Relaxed point defects in MoSe2WS2 (P-6m2)

Each is one defect in a periodic cell, named by the atoms that it adds and removes. Nearby atoms may have rearranged, and its site needn't be the most stable one. Unless it was free, the lattice is the bulk crystal's, which may come from another functional.

S in place of one W atom (Mo9S19Se18W8, charge -2), loosely relaxed in r2SCAN+rVV10:
54
Lattice="9.7067 0 0 4.8533 8.4062 0 0 0 12.9496" pbc="T T T"
Mo 4.878 2.793 0.002
Mo 8.11 2.806 -0.001
Se 3.258 1.874 1.69
Se 6.503 1.873 1.69
Se 9.735 1.88 1.686
Se 4.881 4.667 1.669
Se 8.115 4.682 1.681
Se 11.351 4.681 1.681
Se 6.498 7.486 1.683
Se 9.734 7.481 1.682
Se 12.971 7.484 1.681
S 4.829 6.254 4.65
S 1.638 0.999 4.945
S 4.824 1.002 4.883
S 8.016 1.006 4.948
S 3.202 3.732 4.939
S 9.681 3.814 4.934
S 6.459 3.734 4.958
S 8.007 6.618 4.988
S 11.353 6.625 4.983
S 4.812 7.546 6.404
W 3.258 0.141 6.475
W 6.406 0.146 6.475
W 4.825 2.801 6.473
W 8.099 2.845 6.468
W 11.284 2.851 6.469
W 3.326 5.583 6.477
W 6.331 5.594 6.477
W 9.687 5.681 6.473
S 1.631 0.989 7.987
S 8.023 1 7.99
S 3.2 3.73 8.006
S 6.462 3.73 7.986
S 9.681 3.809 8.005
S 8.008 6.618 7.963
S 11.353 6.624 7.967
S 4.824 1.003 8.064
S 4.831 6.227 8.321
Se 3.259 1.877 11.259
Se 6.501 1.876 11.26
Se 9.734 1.882 11.26
Se 4.881 4.665 11.275
Se 8.113 4.68 11.263
Se 11.352 4.681 11.263
Se 6.499 7.486 11.263
Se 9.734 7.484 11.262
Se 12.97 7.485 11.264
Mo 0.024 0.009 12.946
Mo 3.257 0.009 12.948
Mo 6.496 0.009 12.948
Mo 1.643 2.807 12.948
Mo 3.26 5.609 12.947
Mo 6.494 5.611 12.947
Mo 9.729 5.61 12.946

S in place of one W atom (Mo9S19Se18W8, charge -1, atomic moments summing to 0.8 μB), loosely relaxed in r2SCAN+rVV10:
54
Lattice="9.7067 0 0 4.8533 8.4062 0 0 0 12.9496" pbc="T T T"
Mo 4.877 2.797 -0.001
Mo 8.111 2.807 -0.001
Se 3.26 1.877 1.685
Se 6.501 1.877 1.685
Se 9.735 1.88 1.684
Se 4.881 4.672 1.668
Se 8.116 4.681 1.681
Se 11.352 4.68 1.681
Se 6.499 7.485 1.681
Se 9.734 7.483 1.681
Se 12.97 7.485 1.681
S 4.827 6.282 4.683
S 1.662 1.006 4.935
S 4.825 0.999 4.893
S 7.992 1.016 4.933
S 3.214 3.744 4.931
S 9.682 3.763 4.95
S 6.443 3.753 4.95
S 8.034 6.609 4.975
S 11.328 6.613 4.967
S 4.813 7.571 6.426
W 3.263 0.116 6.474
W 6.405 0.114 6.472
W 4.825 2.813 6.472
W 8.047 2.821 6.471
W 11.33 2.835 6.472
W 3.284 5.592 6.473
W 6.366 5.611 6.474
W 9.691 5.655 6.472
S 1.66 1.003 8.006
S 8.002 1.012 8.002
S 3.215 3.744 8.012
S 6.442 3.752 7.993
S 9.681 3.762 7.994
S 8.034 6.608 7.973
S 11.331 6.613 7.978
S 4.827 1 8.051
S 4.827 6.262 8.276
Se 3.26 1.878 11.262
Se 6.501 1.878 11.262
Se 9.734 1.881 11.263
Se 4.88 4.671 11.276
Se 8.116 4.681 11.264
Se 11.351 4.681 11.264
Se 6.499 7.486 11.265
Se 9.734 7.484 11.265
Se 12.969 7.486 11.266
Mo 0.024 0.009 12.948
Mo 3.258 0.009 12.948
Mo 6.495 0.009 12.948
Mo 1.642 2.807 12.948
Mo 3.258 5.611 12.947
Mo 6.496 5.612 12.948
Mo 9.729 5.611 12.947

S in place of one Mo atom (Mo8S19Se18W9, charge +1, atomic moments summing to 0.9 μB), relaxed in r2SCAN+rVV10:
54
Lattice="9.7067 0 0 4.8533 8.4062 0 0 0 12.9496" pbc="T T T"
S 9.02 0.432 0.034
Mo 4.851 2.783 0.003
Mo 8.111 2.823 0.013
Mo 11.359 2.904 0.018
Mo 3.226 5.55 0.008
Mo 9.734 5.626 0.004
Mo 8.125 8.348 0.024
Mo 11.287 8.4 0.01
Se 6.482 7.474 1.602
Se 3.23 1.856 1.684
Se 6.478 1.878 1.704
Se 9.765 1.995 1.744
Se 4.887 4.68 1.661
Se 8.092 4.697 1.687
Se 11.335 4.723 1.734
Se 12.911 7.418 1.733
Se 9.734 7.472 1.721
S 1.613 0.923 4.935
S 4.847 0.924 4.939
S 8.083 0.926 4.936
S 3.23 3.725 4.934
S 6.467 3.727 4.937
S 9.703 3.726 4.939
S 4.849 6.53 4.932
S 8.082 6.532 4.933
S 11.319 6.532 4.938
W 1.617 2.794 6.471
W 4.852 2.797 6.472
W 8.088 2.796 6.473
W 3.235 5.599 6.47
W 6.47 5.602 6.47
W 9.703 5.601 6.472
W 4.852 8.4 6.471
W 8.085 8.399 6.474
W 11.324 8.402 6.473
S 1.612 0.924 8.01
S 4.847 0.926 8.01
S 8.085 0.925 8.01
S 3.229 3.727 8.007
S 6.466 3.73 8.007
S 9.703 3.727 8.008
S 4.848 6.529 8.008
S 8.08 6.529 8.01
S 11.322 6.53 8.007
Se 11.337 4.715 11.233
Se 6.524 7.415 11.245
Se 9.715 7.478 11.242
Se 3.219 1.846 11.298
Se 6.481 1.876 11.26
Se 9.788 1.949 11.259
Se 4.865 4.662 11.262
Se 8.132 4.655 11.257
Se 12.928 7.435 11.262
Mo 6.521 5.597 12.903

Se in place of one W atom (Mo9S18Se19W8, charge -2), loosely relaxed in r2SCAN+rVV10:
54
Lattice="9.7067 0 0 4.8533 8.4062 0 0 0 12.9496" pbc="T T T"
Mo 0.004 0.006 0
Mo 1.621 2.805 0
Mo 8.098 2.807 0.001
Mo 6.472 5.607 -0.001
Mo 9.71 5.609 0
Se 3.245 1.875 1.679
Se 6.478 1.878 1.681
Se 9.717 1.874 1.687
Se 4.861 4.68 1.687
Se 8.097 4.679 1.684
Se 11.334 4.677 1.683
Se 6.48 7.479 1.684
Se 9.715 7.481 1.683
Se 12.952 7.479 1.684
S 4.83 0.943 4.876
S 1.755 0.967 4.875
S 7.92 0.967 4.872
S 3.248 3.73 4.923
S 6.446 3.741 4.946
S 9.693 3.714 4.946
S 4.858 6.469 4.94
S 8.087 6.505 4.945
S 11.33 6.519 4.945
Se 9.687 0.621 6.461
W 1.681 2.823 6.475
W 4.844 2.778 6.474
W 8.016 2.796 6.474
W 3.244 5.568 6.477
W 6.468 5.584 6.477
W 9.712 5.593 6.475
W 8.188 8.382 6.476
W 11.209 8.404 6.473
S 3.249 3.727 8.026
S 6.445 3.737 8.003
S 9.693 3.712 8.002
S 4.857 6.454 8.021
S 8.088 6.505 8.008
S 11.331 6.519 8.004
S 4.832 0.941 8.072
S 1.754 0.967 8.074
S 7.92 0.966 8.073
Se 3.243 1.879 11.264
Se 6.481 1.879 11.269
Se 9.715 1.876 11.262
Se 4.862 4.682 11.259
Se 8.097 4.679 11.265
Se 11.332 4.679 11.266
Se 6.477 7.481 11.262
Se 9.715 7.481 11.264
Se 12.954 7.482 11.262
Mo 3.241 0.005 12.947
Mo 6.476 0.004 12.948
Mo 4.857 2.81 12.947
Mo 3.244 5.608 12.947

Se in place of one W atom (Mo9S18Se19W8, charge -1, atomic moments summing to 0.8 μB), loosely relaxed in r2SCAN+rVV10:
54
Lattice="9.7067 0 0 4.8533 8.4062 0 0 0 12.9496" pbc="T T T"
Mo 6.478 0.002 0
Mo 4.858 2.809 -0.001
Mo 8.096 2.806 -0.001
Mo 9.711 5.608 -0.001
Se 3.245 1.875 1.678
Se 6.48 1.877 1.679
Se 9.717 1.875 1.682
Se 4.863 4.68 1.684
Se 8.097 4.678 1.681
Se 11.334 4.678 1.681
Se 6.481 7.479 1.682
Se 9.716 7.479 1.682
Se 12.954 7.479 1.683
S 4.836 0.942 4.901
S 1.751 0.968 4.88
S 7.924 0.971 4.876
S 3.244 3.723 4.917
S 6.449 3.731 4.942
S 9.695 3.724 4.943
S 8.075 6.512 4.95
S 11.332 6.521 4.946
S 4.854 6.454 4.951
Se 9.682 0.644 6.465
W 1.676 2.826 6.474
W 4.841 2.789 6.475
W 8.025 2.805 6.474
W 3.252 5.556 6.477
W 6.444 5.57 6.477
W 9.711 5.598 6.475
W 8.168 8.393 6.475
W 11.236 8.4 6.474
S 4.838 0.941 8.048
S 3.245 3.72 8.033
S 6.45 3.727 8.009
S 9.695 3.722 8.005
S 4.854 6.446 8.008
S 8.076 6.511 8.002
S 11.331 6.521 8.005
S 1.749 0.965 8.066
S 7.927 0.968 8.068
Se 3.244 1.878 11.267
Se 6.48 1.876 11.271
Se 9.716 1.876 11.264
Se 4.863 4.68 11.263
Se 8.098 4.679 11.266
Se 11.333 4.679 11.267
Se 6.48 7.48 11.264
Se 9.717 7.48 11.266
Se 12.953 7.48 11.264
Mo 0.006 0.004 12.948
Mo 3.241 0.003 12.948
Mo 1.622 2.806 12.948
Mo 3.244 5.608 12.948
Mo 6.474 5.608 12.948

W in place of one Se atom (Mo9S18Se17W10, charge -1, atomic moments summing to 0.8 μB), relaxed in r2SCAN+rVV10:
54
Lattice="9.7067 0 0 4.8533 8.4062 0 0 0 12.9496" pbc="T T T"
Mo 6.537 5.644 0.003
Mo 6.51 0.024 0.117
Mo 11.239 2.75 0.102
Mo 4.872 2.808 0.071
Mo 3.247 5.614 0.075
Mo 9.716 5.634 0.056
Mo 8.116 8.403 0.056
W 9.157 1.545 1.507
Se 4.901 4.698 1.713
Se 8.122 4.733 1.744
Se 6.534 7.475 1.743
Se 3.19 1.863 1.758
Se 6.542 1.916 1.806
Se 11.293 4.632 1.758
Se 9.738 7.494 1.757
Se 13.014 7.507 1.806
S 1.602 0.929 4.887
S 4.853 0.93 4.897
S 8.099 0.935 4.885
S 3.236 3.73 4.899
S 6.467 3.73 4.906
S 9.698 3.715 4.89
S 4.85 6.528 4.906
S 8.083 6.529 4.897
S 11.326 6.529 4.894
W 1.616 2.797 6.431
W 4.852 2.795 6.439
W 8.088 2.793 6.439
W 3.232 5.597 6.439
W 6.474 5.601 6.442
W 9.706 5.598 6.425
W 8.087 8.403 6.425
W 11.327 8.4 6.433
W 14.555 8.404 6.438
S 1.615 0.927 7.97
S 4.848 0.92 7.973
S 8.082 0.924 7.978
S 3.23 3.726 7.977
S 6.467 3.727 7.981
S 9.705 3.731 7.97
S 4.848 6.531 7.98
S 8.094 6.536 7.967
S 11.316 6.529 7.973
Se 8.153 4.803 11.173
Se 6.617 7.465 11.173
Se 6.463 1.872 11.314
Se 9.675 1.85 11.31
Se 4.848 4.671 11.331
Se 9.782 7.52 11.35
Se 12.931 7.463 11.313
Se 3.225 1.902 11.362
Se 11.347 4.645 11.363
Mo 8.027 3.018 12.9
Mo 4.999 8.24 12.894

Mo in place of one Se atom (Mo10S18Se17W9, charge -2), loosely relaxed in r2SCAN+rVV10:
54
Lattice="9.7067 0 0 4.8533 8.4062 0 0 0 12.9496" pbc="T T T"
Mo 9.629 0.031 0.032
Mo 8.074 2.724 0.049
Mo 4.82 2.805 0.123
Mo 6.416 5.577 0.112
Mo 9.672 5.585 0.107
Mo 12.925 5.587 0.124
Mo 8.047 8.395 0.105
Mo 11.276 8.377 0.083
Mo 11.166 2.718 0.15
Se 6.59 1.8 1.822
Se 3.154 1.852 1.794
Se 8.099 4.571 1.758
Se 11.262 4.619 1.798
Se 4.829 4.662 1.826
Se 6.38 7.548 1.756
Se 9.665 7.458 1.771
Se 12.945 7.617 1.824
Mo 9.225 1.57 2.318
S 8.258 1.026 4.714
S 1.637 0.98 4.848
S 4.898 0.956 4.838
S 9.749 3.728 4.845
S 11.357 6.582 4.849
S 3.28 3.767 4.884
S 6.498 3.761 4.877
S 4.889 6.552 4.875
S 8.114 6.558 4.855
W 0.027 0.035 6.386
W 3.286 0.024 6.382
W 6.541 0.059 6.38
W 1.661 2.829 6.407
W 4.904 2.795 6.405
W 8.13 2.792 6.386
W 6.515 5.638 6.405
W 9.741 5.638 6.382
W 12.968 5.662 6.404
S 4.903 0.932 7.932
S 1.659 0.951 7.926
S 8.136 0.955 7.939
S 3.278 3.767 7.937
S 6.511 3.754 7.935
S 9.735 3.762 7.924
S 4.887 6.568 7.937
S 8.132 6.567 7.925
S 11.338 6.593 7.922
Se 9.659 1.852 11.299
Se 12.886 7.429 11.347
Se 6.4 1.849 11.357
Se 3.166 1.882 11.414
Se 11.295 4.617 11.421
Se 4.806 4.65 11.395
Se 8.051 4.663 11.366
Se 9.649 7.446 11.357
Se 6.443 7.451 11.361

Mo in place of one Se atom (Mo10S18Se17W9, charge -1, atomic moments summing to 0.8 μB), relaxed in r2SCAN+rVV10:
54
Lattice="9.7067 0 0 4.8533 8.4062 0 0 0 12.9496" pbc="T T T"
Mo 6.414 5.585 0.015
Mo 11.123 2.699 0.092
Mo 4.746 2.755 0.074
Mo 9.6 5.57 0.062
Mo 12.837 5.553 0.078
Mo 7.991 8.347 0.062
Mo 11.241 8.375 0.131
Mo 9.018 1.475 1.568
Se 4.779 4.64 1.72
Se 3.062 1.811 1.759
Se 6.402 1.862 1.808
Se 11.176 4.569 1.76
Se 8.007 4.671 1.755
Se 6.418 7.42 1.759
Se 9.614 7.434 1.762
Se 12.889 7.438 1.808
S 1.709 0.988 4.918
S 4.952 0.99 4.919
S 8.21 1.001 4.907
S 3.336 3.789 4.922
S 6.571 3.792 4.931
S 9.803 3.782 4.92
S 4.955 6.589 4.932
S 8.185 6.589 4.923
S 11.428 6.587 4.917
W 6.58 0.057 6.448
W 0.103 0.058 6.465
W 3.338 0.056 6.453
W 1.72 2.858 6.459
W 4.955 2.858 6.462
W 8.193 2.858 6.466
W 3.337 5.657 6.462
W 6.578 5.662 6.47
W 9.81 5.662 6.453
S 1.72 0.988 8
S 4.958 0.98 7.993
S 8.185 0.985 7.997
S 3.334 3.787 8.002
S 6.569 3.786 8.006
S 9.809 3.793 8
S 4.949 6.591 8.006
S 8.197 6.597 7.998
S 11.423 6.595 7.994
Se 8.03 4.736 11.193
Se 6.489 7.408 11.189
Se 6.349 1.817 11.332
Se 9.556 1.795 11.328
Se 4.732 4.616 11.334
Se 12.821 7.416 11.334
Se 3.105 1.845 11.362
Se 11.23 4.591 11.361
Se 9.662 7.462 11.361
Mo 7.918 2.948 12.923
Mo 4.886 8.201 12.919
